Relaxed surfaces of NAs7In8S32 (P-4)

Miller indices refer to the conventional cell with roughly a = 11.4 Å, c = 9.2 Å. A slab's termination, or an adsorbate's site, needn't be the most stable one. Unless it was free, the lattice is the bulk crystal's, which may come from another functional.

A (101) slab (14 As, 16 In, 2 N and 64 S atoms), relaxed in r2SCAN+rVV10 with the first 36 atoms held:
96
Lattice="11.4096 0 0 0 14.6108 0 0 0 28.6861" pbc="T T F"
S 9.978 1.005 12.251
S 4.278 1.077 12.264
S 9.823 4.501 12.281
S 4.022 4.594 12.443
As 8.628 6.314 12.355
As 2.823 6.412 12.412
S 4.506 11.824 12.433
In 2.715 10.099 12.502
S 10.043 7.946 12.589
S 4.193 8.089 12.595
In 8.694 10.035 12.553
S 10.506 11.777 12.654
S 7.189 6.071 13.972
S 1.405 6.257 14.06
In 11.369 0.246 14.169
In 5.688 0.455 14.213
S 1.586 2.139 14.17
S 6.904 9.588 14.221
S 0.904 9.815 14.224
N 0 11.402 14.196
As 5.705 11.402 14.197
S 7.387 2.277 14.297
S 7.126 13.042 14.344
S 1.257 12.713 14.389
S 10.153 11.302 15.518
S 4.284 11.185 15.829
S 3.933 14.573 15.911
As 2.782 1.813 15.955
In 2.851 5.522 15.952
In 8.558 5.496 15.973
S 4.554 7.332 15.956
S 10.221 7.344 15.982
S 9.715 14.602 16.008
As 8.586 1.847 16.063
S 4.221 3.443 16.074
S 10.004 3.489 16.274
S 8.041 10.027 7.089
S 4.764 8.124 8.056
S 4.78 11.523 8.243
S 10.375 6.79 8.483
S 4.218 6.233 8.628
S 4.225 0.695 8.846
S 10.105 1.221 8.878
As 8.947 10.152 8.91
S 10.793 8.667 9.139
S 10.348 11.904 9.373
As 4.445 9.803 9.634
In 3.289 13.007 9.561
In 9.056 13.876 9.989
S 2.158 10.666 10.144
S 6.764 2.876 10.19
S 1.235 3.12 10.442
In 11.2 5.302 10.382
As 5.571 1.088 10.5
In 5.517 5.133 10.474
S 7.412 10.408 10.505
As 0.078 1.297 10.56
S 7.433 6.723 10.591
S 1.633 6.947 10.708
S 6.764 13.84 10.769
S 1.195 14.029 10.802
S 7.974 11.994 17.184
S 7.042 1.593 17.597
In 0.071 10.674 17.554
S 1.423 1.711 17.662
S 1.104 5.129 17.744
As 5.76 6.964 17.728
S 1.589 12.63 17.717
S 6.866 5.085 17.757
As 11.386 7.073 17.78
S 1.493 8.599 17.805
S 7.182 8.561 17.817
In 5.846 10.715 17.921
S 4.498 13.704 19.174
As 8.62 11.843 19.266
S 4.319 6.958 19.361
S 3.744 10.218 19.387
As 2.938 12.202 19.364
In 2.896 0.944 19.53
S 10.074 10.227 19.525
In 8.218 0.857 19.653
S 9.801 2.885 19.703
S 10.379 6.743 19.697
S 9.811 13.596 19.819
S 4.58 2.74 19.91
S 6.811 11.421 20.307
In 0.96 5.377 20.373
N 10.767 2.262 20.83
In 4.61 5.141 20.97
S 1.36 14.515 21.18
S 0.677 3.033 21.361
S 2.044 12.596 21.385
S 6.921 0.645 21.702
As 5.456 2.252 22.03
S 6.603 4.213 22.003
S 2.57 5.868 22.083

A (001) slab (14 As, 16 In, 2 N and 64 S atoms), relaxed in r2SCAN+rVV10:
96
Lattice="11.4096 0 0 0 11.4096 0 0 0 32.4878" pbc="T T F"
As 3.121 3.889 7.86
S 1.017 4.097 7.925
S 10.392 7.312 7.925
As 8.289 7.521 7.86
S 7.79 3.531 8.042
S 3.619 7.879 8.042
S 9.046 1.883 8.144
S 2.364 9.527 8.144
S 3.616 1.92 8.628
S 7.794 9.489 8.628
In 5.935 2.721 9.448
In 5.474 8.689 9.448
In 10.986 2.631 9.498
In 0.424 8.778 9.498
S 1.191 0.967 10.479
S 4.408 4.4 10.544
S 7.002 7.009 10.544
S 10.218 10.443 10.479
S 7.228 0.973 10.607
S 9.887 4.612 10.576
S 1.522 6.798 10.576
S 4.182 10.437 10.607
N 0 0 11.506
As 0 5.705 11.658
As 5.705 5.705 11.731
As 5.705 0 11.802
S 10.472 1.213 12.479
S 0.938 10.197 12.479
S 1.146 4.254 12.817
S 10.263 7.156 12.817
S 4.568 1.477 12.93
S 6.891 4.297 12.877
S 4.519 7.113 12.877
S 6.841 9.933 12.93
In 2.691 0.073 13.759
In 8.718 11.337 13.759
In 2.783 5.7 13.997
In 8.627 5.709 13.997
S 7.296 1.611 14.945
S 4.114 9.799 14.945
S 1.343 1.672 15.092
S 10.061 3.974 15.06
S 1.349 7.436 15.06
S 10.066 9.738 15.092
S 4.186 4.034 15.204
S 7.224 7.375 15.204
As 8.633 2.781 16.191
As 2.777 8.629 16.191
As 2.781 2.777 16.296
As 8.629 8.633 16.296
S 7.375 4.186 17.284
S 4.034 7.224 17.284
S 3.974 1.349 17.428
S 9.738 1.343 17.396
S 1.672 10.066 17.396
S 7.436 10.061 17.428
S 1.611 4.114 17.543
S 9.799 7.296 17.543
In 5.709 2.783 18.491
In 5.7 8.627 18.491
In 11.337 2.691 18.729
In 0.073 8.718 18.729
S 4.297 4.519 19.611
S 9.933 4.568 19.558
S 1.477 6.841 19.558
S 7.113 6.891 19.611
S 7.156 1.146 19.671
S 4.254 10.263 19.671
S 1.213 0.938 20.009
S 10.197 10.472 20.009
As 0 5.705 20.686
As 5.705 0 20.83
As 5.705 5.705 20.757
N 0 0 20.981
S 4.612 1.522 21.912
S 0.973 4.182 21.881
S 7.009 4.408 21.944
S 4.4 7.002 21.944
S 10.437 7.228 21.881
S 6.798 9.887 21.912
S 10.443 1.191 22.009
S 0.967 10.218 22.009
In 2.631 0.424 22.99
In 2.721 5.474 23.039
In 8.689 5.935 23.039
In 8.778 10.986 22.99
S 9.489 3.616 23.859
S 1.92 7.794 23.859
S 1.883 2.364 24.343
S 9.527 9.046 24.343
S 3.531 3.619 24.445
S 7.879 7.79 24.445
S 7.312 1.017 24.562
As 7.521 3.121 24.628
As 3.889 8.289 24.628
S 4.097 10.392 24.562

A (101) slab (14 As, 16 In, 2 N and 64 S atoms), relaxed in r2SCAN+rVV10 with the first 36 atoms held:
96
Lattice="11.4096 0 0 0 14.6108 0 0 0 28.6824" pbc="T T F"
S 9.978 1.005 12.577
S 4.278 1.077 12.589
S 9.823 4.501 12.606
As 8.628 6.314 12.681
As 2.823 6.412 12.737
S 4.022 4.594 12.769
In 2.715 10.099 12.827
S 4.506 11.824 12.758
S 10.043 7.946 12.915
S 4.193 8.089 12.92
In 8.694 10.035 12.879
S 10.506 11.777 12.979
S 7.189 6.071 14.297
S 1.405 6.257 14.385
In 11.369 0.246 14.494
In 5.688 0.455 14.538
S 1.586 2.139 14.496
S 6.904 9.588 14.547
S 0.904 9.815 14.549
N 0 11.402 14.522
As 5.705 11.402 14.522
S 7.387 2.277 14.622
S 1.257 12.713 14.715
S 7.126 13.042 14.669
S 10.153 11.302 15.844
S 4.284 11.185 16.154
S 3.933 14.573 16.237
As 2.782 1.813 16.281
In 2.851 5.522 16.277
In 8.558 5.496 16.299
S 4.554 7.332 16.282
S 10.221 7.344 16.308
S 9.715 14.602 16.334
As 8.586 1.847 16.389
S 4.221 3.443 16.399
S 10.004 3.489 16.599
S 0.362 6.836 6.641
S 7.219 6.823 6.976
As 5.956 4.93 7.141
S 7.343 1.788 7.202
S 1.839 10.743 7.392
S 6.998 10.903 7.509
N 11.27 5.685 7.736
S 7.825 3.731 7.772
In 6.208 8.654 8.13
S 0.888 4.393 8.178
In 0.604 8.615 8.496
S 9.652 12.846 8.676
S 4.514 5.392 8.824
S 10.111 6.181 8.875
In 8.333 0.364 8.998
As 3.069 10.721 9.135
As 8.481 11.067 9.135
S 9.593 9.225 9.195
S 4.336 1.645 9.286
S 10.307 1.87 9.253
S 4.079 8.735 9.328
S 4.458 12.396 9.353
In 3.231 14.305 10.341
In 0.042 4.771 10.592
S 1.53 10.654 10.716
S 0.927 13.857 10.821
As 5.736 1.45 10.95
In 5.651 5.042 10.93
S 1.625 6.734 10.927
S 7.405 6.801 10.931
S 6.872 14.219 10.885
As 0.026 1.258 10.99
S 7.325 11.053 11.016
S 1.497 2.774 11.328
S 7.126 3.043 11.27
S 1.712 8.733 17.747
In 0.381 10.858 17.774
S 7.886 11.687 17.868
As 0.158 7.252 17.992
S 1.841 12.81 18.039
S 7.364 1.316 18.134
S 6.96 4.982 18.085
S 0.989 5.253 18.114
As 5.558 6.647 18.125
In 5.628 10.583 18.122
S 0.866 1.978 18.517
S 6.668 8.377 18.82
In 9.472 0.27 19.075
In 3.211 1.999 19.232
S 3.993 5.758 19.619
S 4.417 14.524 19.799
S 10.503 7.854 19.945
S 10.558 9.916 19.929
As 8.457 11.224 19.94
S 10.808 2.073 20.023
As 2.941 12.83 20.015
S 4.288 11.049 20.133
S 4.56 3.925 20.241
S 9.93 12.843 20.352
S 1.775 12.899 21.692

A (100) slab (7 As, 8 In, 1 N and 32 S atoms), relaxed in r2SCAN+rVV10 with the first 16 atoms held:
48
Lattice="9.1266 0 0 0 11.4096 0 0 0 25.6929" pbc="T T F"
In 6.99 8.694 11.35
N 0 0 11.391
In 6.99 2.715 11.432
As 0.001 5.705 11.391
S 0.97 1.257 12.295
S 1.14 7.126 12.58
S 8.157 10.506 12.648
S 3.321 3.933 12.796
S 8.013 4.506 12.823
S 3.414 9.715 12.758
S 5.806 7.217 12.977
S 5.713 1.367 13.086
In 2.137 11.369 14.106
As 4.511 2.782 14.214
In 2.302 5.688 14.242
As 4.616 8.586 14.173
S 3.264 9.932 7.207
S 3.407 3.51 7.286
S 4.757 6.72 7.336
S 6.557 1.76 7.904
As 4.331 8.469 8.5
As 4.722 2.664 8.745
In 3.185 5.488 9.023
In 2.577 11.132 9.199
S 5.842 9.8 9.371
S 7.567 1.117 9.599
S 5.495 4.306 9.969
S 7.983 6.871 9.972
S 1.189 4.34 10.125
S 3.007 7.755 10.081
S 3.587 1.6 10.292
S 0.872 10.115 10.559
S 5.813 10.089 15.209
S 5.627 4.294 15.334
S 3.324 1.604 15.596
S 3.48 7.414 15.618
S 8.035 1.101 15.672
S 7.936 6.766 15.712
S 1.116 4.382 16.049
S 1.119 10.068 16.034
In 7.693 3.359 16.394
In 7.779 9.068 16.361
As 0.12 5.965 17.343
As 0.146 0.264 17.353
S 1.293 1.536 18.447
S 1.258 7.277 18.402
S 7.947 4.6 18.484
S 7.934 10.332 18.459

A (120) slab (21 As, 24 In, 3 N and 96 S atoms), relaxed in r2SCAN+rVV10 with the first 65 atoms held:
144
Lattice="9.1266 0 0 0 25.5127 0 0 0 29.7438" pbc="T T F"
In 2.302 1.291 11.638
As -0.001 7.654 11.629
In 2.302 14.017 11.621
N 0 20.41 11.629
S 5.621 12.182 12.012
S 3.414 18.283 12.094
S 5.806 24.87 12.085
S 3.32 5.559 12.273
S 8.157 19.04 12.349
S 7.987 5.955 12.369
S 1.168 11.994 12.514
S 1.14 24.774 12.482
In 6.825 10.196 12.92
As 4.616 16.641 12.855
In 6.99 22.821 12.88
As 4.511 3.877 12.963
S 0.97 21.13 13
S 1.113 8.398 13.342
S 8.013 1.713 13.437
S 7.958 14.424 13.419
S 3.505 14.925 13.606
S 3.321 2.214 13.716
S 5.806 8.118 13.843
S 5.713 20.875 13.757
In 2.137 19.159 14.04
As 0.001 0 14.181
As 0 12.756 14.181
In 2.137 6.354 14.322
S 5.806 17.394 14.519
S 5.713 4.638 14.605
S 3.321 23.299 14.645
S 3.505 10.588 14.756
S 7.958 11.089 14.943
S 8.013 23.8 14.925
S 1.113 17.115 15.019
S 0.97 4.383 15.362
In 6.825 15.316 15.442
As 4.511 21.636 15.399
In 6.99 2.692 15.481
As 4.616 8.872 15.506
S 1.168 13.518 15.848
S 1.14 0.739 15.879
S 8.157 6.473 16.012
S 7.987 19.558 15.993
S 3.32 19.954 16.089
S 5.806 0.643 16.276
S 3.414 7.23 16.267
S 5.621 13.331 16.349
N 0 5.103 16.732
In 2.302 11.496 16.741
As -0.001 17.859 16.732
In 2.302 24.222 16.723
S 5.621 22.387 17.115
S 3.414 2.975 17.197
S 5.806 9.562 17.188
S 3.32 15.764 17.375
S 8.157 3.732 17.452
S 7.987 16.16 17.471
S 1.14 9.466 17.585
S 1.168 22.199 17.616
As 4.616 1.333 17.958
In 6.99 7.513 17.983
In 6.825 20.402 18.023
S 0.97 5.822 18.102
As 4.511 14.082 18.065
S 0.369 14.13 7.263
S 0.474 1.277 7.386
S 0.457 10.445 7.418
S 2.734 20.188 7.457
S 0.647 23.113 7.608
S 4.108 16.898 7.979
S 4.318 4.573 8.29
In 8.164 12.204 8.326
S 7.981 16.995 8.345
As 4.14 18.883 8.331
S 7.996 4.23 8.359
As 4.081 6.616 8.428
S 5.919 10.935 8.471
In 8.413 24.847 8.598
S 6.221 23.44 8.819
As 9.013 2.456 9.096
As 8.994 15.21 9.07
In 1.885 21.916 9.255
In 1.415 9.581 9.384
S 3.464 13.285 9.52
S 5.637 19.904 9.453
S 3.575 0.375 9.611
S 5.667 7.31 9.762
S 1.184 7.135 9.869
As 4.66 11.591 10.128
S 7.841 13.742 10.221
S 0.967 19.789 10.238
S 7.805 1.051 10.265
In 6.656 5.108 10.253
As 4.781 24.216 10.283
S 1.427 3.268 10.426
S 1.361 16.02 10.449
In 7.022 17.996 10.38
S 3.416 9.885 10.763
S 8.082 9.44 10.877
S 8.077 21.749 10.878
S 3.537 22.539 10.974
S 5.801 15.968 11.184
S 5.661 3.082 11.325
S 1.154 18.599 18.387
S 8.133 11.838 18.482
S 3.464 25.151 18.722
S 3.409 12.35 18.807
S 8.047 24.546 18.752
S 5.836 5.507 18.991
In 2.089 3.832 19.113
S 5.955 18.393 19.251
S 3.282 20.667 19.335
In 2.08 16.506 19.446
As 0.153 22.863 19.446
As 0.262 10.219 19.501
S 3.193 7.894 19.573
S 5.811 1.963 19.654
S 5.611 14.732 19.832
S 1.072 1.705 20.025
S 7.975 8.561 20.01
S 8.029 21.21 20.081
S 1.293 14.099 20.25
In 6.87 12.667 20.332
As 4.432 6.287 20.446
As 4.41 19.247 20.555
In 6.537 25.233 20.581
S 8.948 16.488 21.038
N 0.082 14.865 21.137
In 3.751 22.365 21.078
S 1.427 23.522 21.085
S 3.267 4.599 21.155
As 8.75 2.536 21.337
S 3.329 17.512 21.347
S 8.472 4.529 21.525
In 4.079 9.206 21.466
S 6.034 10.975 22.002
S 8.245 13.875 22.144
S 5.052 24.137 22.09
S 5.29 7.198 22.252
S 2.812 11.125 22.261
S 4.951 20.414 22.287
S 7.761 1.056 22.469
S 4.546 11.873 23.146

A (210) slab (21 As, 24 In, 3 N and 96 S atoms), relaxed in r2SCAN+rVV10 with the first 66 atoms held:
144
Lattice="9.1266 0 0 0 25.5127 0 0 0 29.8697" pbc="T T F"
In 2.302 1.26 11.545
As -0.001 7.654 11.538
In 2.302 14.048 11.531
N 0 20.41 11.538
S 0.97 21.938 11.785
S 3.505 3.393 12.01
S 1.113 9.471 11.97
S 3.321 16.264 12.04
S 7.958 2.942 12.298
S 8.013 15.74 12.273
S 5.713 22.391 12.443
S 5.806 9.703 12.495
In 6.99 17.963 12.716
In 6.825 5.096 12.798
As 4.511 24.161 12.819
As 4.616 11.486 12.89
S 8.157 20.164 13.066
S 5.621 0.472 13.248
S 7.987 7.226 13.341
S 5.806 13.246 13.347
S 3.414 19.506 13.519
S 3.32 6.911 13.6
S 1.168 0.76 13.699
S 1.14 13.505 13.662
In 2.137 21.588 13.985
As 0 2.551 14.089
As 0.001 15.308 14.089
In 2.137 9.027 14.194
S 1.168 4.342 14.48
S 1.14 17.11 14.517
S 3.32 23.704 14.579
S 3.414 11.11 14.66
S 5.806 17.37 14.832
S 7.987 23.389 14.838
S 5.621 4.631 14.931
S 8.157 10.452 15.112
As 4.616 19.129 15.289
In 6.825 0.007 15.381
As 4.511 6.454 15.36
In 6.99 12.652 15.463
S 5.713 8.225 15.736
S 5.806 20.912 15.684
S 7.958 2.161 15.88
S 8.013 14.875 15.906
S 3.321 14.351 16.139
S 3.505 1.71 16.169
S 1.113 21.145 16.208
S 0.97 8.677 16.394
In 2.302 3.843 16.634
N 0 10.205 16.641
In 2.302 16.567 16.647
As -0.001 22.961 16.641
S 0.97 11.733 16.887
S 3.321 6.059 17.142
S 3.505 18.7 17.112
S 1.113 24.778 17.073
S 8.013 5.535 17.375
S 7.958 18.25 17.401
S 5.713 12.186 17.545
S 5.806 25.011 17.597
In 6.99 7.758 17.818
As 4.511 13.956 17.922
In 6.825 20.403 17.9
As 4.616 1.281 17.992
S 8.157 9.959 18.169
S 7.987 22.534 18.443
S 8.002 0.894 7.143
S 7.892 13.474 7.22
S 8.863 5.131 7.61
As 3.347 9.368 7.778
S 1.119 10.925 7.773
S 8.593 17.714 7.766
S 2.605 20.516 7.951
S 5.151 10.516 8.196
S 0.93 23.603 8.194
S 3.471 4.144 8.407
In 8.175 3.007 8.506
S 3.301 16.872 8.497
S 5.313 22.266 8.474
In 7.999 15.564 8.625
As 0.007 12.469 8.708
As 9.06 25.316 8.72
In 1.686 5.828 8.909
In 1.425 18.52 8.967
S 3.21 7.87 9.301
S 1.172 14.326 9.301
S 1.163 1.641 9.353
As 3.881 21.088 9.584
S 6.055 2.301 9.739
S 8.013 8.034 9.699
S 5.858 14.933 9.843
S 8.167 20.616 10.037
As 4.667 3.909 10.202
In 6.628 10.066 10.169
As 4.554 16.636 10.244
In 6.963 22.817 10.316
S 7.815 25.088 10.547
S 8.02 12.102 10.557
S 5.725 18.451 10.579
S 5.669 5.763 10.707
S 3.528 11.95 11.048
S 3.333 24.559 11.018
S 1.13 5.804 11.323
S 1.048 18.886 11.417
S 5.621 15.799 18.258
S 5.713 3.109 18.422
S 3.499 9.336 18.708
S 1.157 16.044 18.76
S 1.295 3.444 18.855
S 3.243 22.193 18.99
In 2.154 11.351 19.061
As 0.052 5.213 19.208
As 0.068 17.874 19.178
In 2.136 24.358 19.298
S 8.787 1.203 19.441
S 1.313 19.626 19.49
S 1.207 7.024 19.566
S 3.343 13.447 19.693
S 8.041 13.524 19.689
S 3.462 0.886 19.799
S 5.665 7.064 19.866
S 5.599 19.988 20.056
As 4.893 9.074 20.425
In 6.633 15.523 20.534
S 6.473 10.406 20.607
In 6.561 2.836 20.748
N 8.605 0.324 20.797
As 4.561 21.908 20.764
In 3.228 6.35 20.898
In 3.287 18.891 20.889
S 8.1 17.485 21.005
S 8.145 4.769 21.051
S 0.453 24.494 21.228
S 3.379 16.484 21.273
S 5.726 23.505 21.295
S 1.077 11.227 21.395
S 3.303 4.008 21.498
As 8.883 12.888 21.507
S 7.421 0.715 21.954
S 3.688 8.476 22.162
S 5.04 15.927 22.356
S 3.434 20.9 22.36
S 5.033 3.632 22.538
S 8.339 13.742 23.259

A (111) slab (14 As, 16 In, 2 N and 64 S atoms), relaxed in r2SCAN+rVV10 with the first 31 atoms held:
96
Lattice="14.6108 0 0 5.7009 13.4527 0 0 0 26.6284" pbc="T T F"
In 14.816 2.541 12.393
In 5.455 5.881 12.351
N 8.91 5.901 12.396
In 10.213 9.102 12.398
As 13.9 9.241 12.379
In 15.4 12.634 12.418
As 19.066 12.627 12.396
As 3.854 2.518 12.484
S 9.01 4.135 12.852
S 10.497 6.653 12.899
S 0.598 0.161 12.988
S 5.71 3.504 13.035
S 14.055 7.165 13.025
S 15.717 10.241 13.04
S 4.624 10.553 13.023
S 4.044 0.468 13.18
S 7.598 6.865 13.226
S 3.562 7.261 13.215
S 11.737 0.283 13.317
S 7.933 0.727 13.257
S 12.967 3.947 13.281
S 12.223 10.306 13.259
S 8.487 10.657 13.288
S 2.212 3.609 13.414
In 9.695 4.153 15.272
As 8.297 0.741 15.406
As 13.365 4.014 15.418
As 3.888 7.329 15.362
In 14.789 7.389 15.396
In 5.245 10.716 15.423
As 8.909 10.739 15.419
S 14.155 4.899 7.395
S 7.225 1.042 7.646
S 17.234 7.421 7.699
S 8.061 11.29 7.655
S 5.865 8.933 8.526
S 10.521 2.1 9.053
As 4.11 7.842 9.249
As 8.571 1.106 9.344
As 14.118 4.488 9.406
In 6.095 11.227 9.412
As 9.223 11.159 9.489
In 5.471 1.021 9.599
S 11.227 11.996 9.583
In 15.674 7.627 9.681
S 4.846 5.867 9.928
S 14.174 2.361 10.002
S 9.576 9.048 9.978
S 14.773 12.516 9.977
S 13.683 9.072 10.197
S 18.707 12.514 10.223
S 3.506 2.385 10.304
In 10.371 4.181 10.276
S 12.376 5.482 10.447
S 15.744 5.344 10.608
S 8.547 5.856 10.62
S 17.569 8.958 10.693
S 7.364 2.18 10.787
S 7.882 12.157 10.876
In 4.551 0.639 15.708
S 10.143 1.77 15.908
S 5.738 8.362 15.929
S 10.793 11.64 15.941
S 3.852 5.224 15.989
S 15.174 5.033 16.055
S 14.171 12.06 16.057
S 13.518 1.96 16.161
S 3.051 2.671 16.165
S 16.862 8.525 16.184
S 8.994 8.669 16.217
S 11.725 5.142 16.309
S 7.276 11.887 16.306
S 7.909 5.439 16.441
S 6.704 1.737 16.461
S 13.215 8.952 16.539
S 18.273 12.342 16.53
In 0.941 1.781 17.629
In 5.606 4.842 17.688
In 10.897 8.649 17.741
In 15.928 11.938 17.7
N 3.612 2.529 17.844
S 3.614 0.796 18.178
As 8.467 5.857 18.688
As 13.797 9.231 18.794
As 18.698 12.62 18.757
S 2.464 3.346 18.882
S 6.512 6.751 19.042
S 11.207 0.311 19.149
S 11.964 10.356 19.194
S 11.388 6.774 19.275
S 16.562 10.131 19.28
S 5.97 13.394 19.301
S 6.309 3.196 19.365
S 8.286 3.702 19.464
S 13.415 7.107 19.498
S 18.596 10.553 19.54

A (112) slab (21 As, 24 In, 3 N and 96 S atoms), relaxed in r2SCAN+rVV10 with the first 58 atoms held:
144
Lattice="16.1357 0 0 0 18.5379 0 0 0 26.2846" pbc="T T F"
S 3.775 4.572 11
As 3.964 6.739 11.142
S 15.94 13.847 11.083
S 7.818 14.202 11.11
As 12.172 6.688 11.171
As 0 16.009 11.202
N 8.068 16.009 11.202
S 0.232 4.289 11.267
S 4.198 13.543 11.288
S 12.266 13.569 11.303
S 8.208 4.27 11.384
S 6.54 16.703 11.924
In 9.959 0.219 12.103
S 10.307 7.383 12.054
S 2.165 7.508 12.089
S 14.313 16.754 12.123
In 2.03 0.35 12.218
S 5.829 7.138 12.192
In 6.062 9.62 12.171
S 9.596 16.269 12.169
S 13.971 7.104 12.317
S 1.823 16.413 12.315
In 14.187 9.58 12.383
S 7.836 1.036 13.108
S 3.87 10.33 13.105
S 11.937 10.33 13.135
S 4.293 0.661 13.213
S 12.154 0.709 13.185
S 15.995 1.145 13.151
As 0.029 3.316 13.199
As 4.034 12.497 13.187
As 12.102 12.498 13.189
As 8.039 3.193 13.269
S 8.264 9.998 13.26
S 0.249 9.839 13.578
In 6.177 15.364 14.022
S 14.349 4.066 14.142
S 2.174 13.189 14.076
S 10.257 13.202 14.099
S 6.225 3.886 14.244
In 10.073 6.086 14.17
In 1.949 6.288 14.245
S 5.894 12.903 14.238
In 14.106 15.396 14.193
S 1.843 3.795 14.296
S 13.947 12.916 14.261
S 9.855 3.615 14.397
S 3.981 16.039 14.999
S 11.843 16.088 14.972
S 7.872 6.825 15.055
S 15.886 7.179 15.082
As 4.104 18.204 15.143
As 12.031 18.255 15.114
N 0 8.986 15.174
As 8.068 8.986 15.174
S 8.3 15.805 15.239
S 4.198 6.546 15.275
S 12.266 6.52 15.26
S 3.998 2.19 7.389
S 8.002 11.855 7.501
S 0.567 11.904 7.827
S 12.895 2.715 7.91
N 0.282 4.491 7.96
S 3.041 14.354 8.046
S 1.781 4.957 8.251
S 6.815 5.134 8.33
S 5.057 14.05 8.269
S 14.143 14.082 8.275
S 10.939 14.511 8.299
S 15.167 5.426 8.437
S 10.06 4.872 8.482
S 11.909 17.674 8.496
S 7.67 8.337 8.684
S 15.72 8.505 8.735
S 3.611 17.325 8.745
As 12.392 12.924 8.891
As 8.329 3.635 9.017
In 5.085 3.663 9.106
In 13.793 16.336 9.126
As 3.918 0.895 9.15
S 3.87 7.767 9.233
As 7.93 10.476 9.177
As 12.342 1.163 9.275
S 12.058 7.759 9.269
In 9.162 13.246 9.283
S 0.009 17.058 9.284
In 9.643 7.108 9.354
In 1.431 7.197 9.449
As 0.039 10.581 9.373
In 5.687 16.117 9.4
S 8.142 16.788 9.556
In 1.99 13.075 9.944
S 2.085 1.62 10.101
S 10.352 1.627 10.089
In 14.134 3.624 10.089
S 6.098 11.08 10.181
S 5.701 1.483 10.27
S 9.7 10.966 10.341
S 14.254 11.005 10.344
S 13.976 1.188 10.703
S 1.643 10.659 10.827
S 12.076 4.532 11.245
S 0.129 15.696 15.389
S 2.277 0.582 15.882
S 10.223 0.634 15.92
S 14.682 9.754 15.867
S 6.366 9.991 16.1
In 1.971 11.807 16.128
In 14.201 2.585 16.197
S 9.913 9.405 16.234
In 10.164 11.899 16.162
S 13.794 0.071 16.297
S 5.809 0.07 16.41
In 6.17 2.562 16.377
S 1.801 9.344 16.619
S 11.886 3.206 16.936
S 3.877 3.264 17.1
In 13.675 7.999 17.149
In 5.006 8.228 17.065
As 12.012 5.333 17.25
S 12.42 11.524 17.207
S 15.979 12.506 17.21
S 8.089 12.604 17.248
In 0.953 17.554 17.242
As 7.953 14.796 17.267
As 3.846 5.4 17.359
As 15.907 14.662 17.427
In 9.065 17.722 17.498
S 0.097 2.441 17.568
S 4.034 11.639 17.578
S 8.165 2.557 17.797
S 14.067 5.73 17.978
S 3.316 9.772 18.133
S 6.197 15.389 18.144
S 2.095 6.108 18.16
S 5.731 6.172 18.216
S 14.146 15.322 18.249
S 9.834 15.514 18.195
S 10.41 6.111 18.293
S 1.675 15.428 18.264
S 15.832 0.661 18.54
S 7.79 0.787 18.804
As 11.54 10.659 18.995
S 12.303 8.692 19.179
